Relaxed surfaces of BiSbCu2S4 (P3m1)

Miller indices refer to the conventional cell with roughly a = 3.9 Å, c = 12.0 Å. A slab's termination, or an adsorbate's site, needn't be the most stable one. Unless it was free, the lattice is the bulk crystal's, which may come from another functional.

A (0001) slab (1 Bi, 2 Cu, 4 S and 1 Sb atoms), relaxed in r2SCAN+D4 with the first 4 atoms held:
8
Lattice="3.9032 0 0 -1.9516 3.3803 0 0 0 24.8066" pbc="T T F"
Bi 0 0 9.819
S 0 2.254 11.355
Cu 0 2.254 13.616
S 1.952 1.127 14.322
Cu 0 2.254 7.609
S 1.952 1.127 7.661
Sb 0 0 16.225
S 0 2.254 17.618

A (0001) slab (1 Bi, 2 Cu, 4 S and 1 Sb atoms), relaxed in r2SCAN+D4 with the first 4 atoms held:
8
Lattice="3.9032 0 0 -1.9516 3.3803 0 0 0 24.8112" pbc="T T F"
Sb 0 0 9.749
S 0 2.254 11.19
Cu 0 2.254 13.456
S 1.952 1.127 14.144
Cu 0 2.254 7.628
S 1.952 1.127 7.68
Bi 0 0 16.144
S 0 2.254 17.621

A (01-14) slab (5 Bi, 10 Cu, 20 S and 5 Sb atoms), relaxed in r2SCAN+D4 with the first 16 atoms held:
40
Lattice="3.9032 0 0 0 18.4907 0 0 0 26.903" pbc="T T F"
S 1.952 2.008 11.78
S 1.952 11.195 11.842
Bi 0 0.136 12.134
Sb 0 9.388 12.127
Cu 0 6.022 12.432
Cu 0 15.213 12.49
S 1.952 7.327 12.684
S 1.952 16.506 12.756
S 0 4.48 14.085
S 0 13.667 14.147
Bi 1.952 2.608 14.44
Sb 1.952 11.86 14.433
Cu 1.952 8.494 14.737
Cu 1.952 17.685 14.796
S 0 9.799 14.99
S 0 0.487 15.062
S 1.952 6.345 7.312
Sb 0 4.576 7.671
S 1.952 2.424 7.981
Cu 0 1.584 8.659
S 0 8.8 9.473
S 0 18.024 9.519
Sb 1.952 7.103 9.765
Cu 1.952 3.442 10.029
Bi 1.952 16.131 9.99
S 0 4.844 10.232
S 0 14.088 10.409
Cu 1.952 13.186 10.956
S 1.952 16.063 16.306
S 1.952 7.082 16.536
Sb 0 14.43 16.611
Cu 0 1.937 16.847
Bi 0 5.154 16.934
Cu 0 10.981 17.044
S 1.952 12.234 17.019
S 1.952 2.736 17.547
S 0 9.621 18.818
Cu 1.952 4.417 19.061
Bi 1.952 7.913 19.082
S 0 5.413 19.626
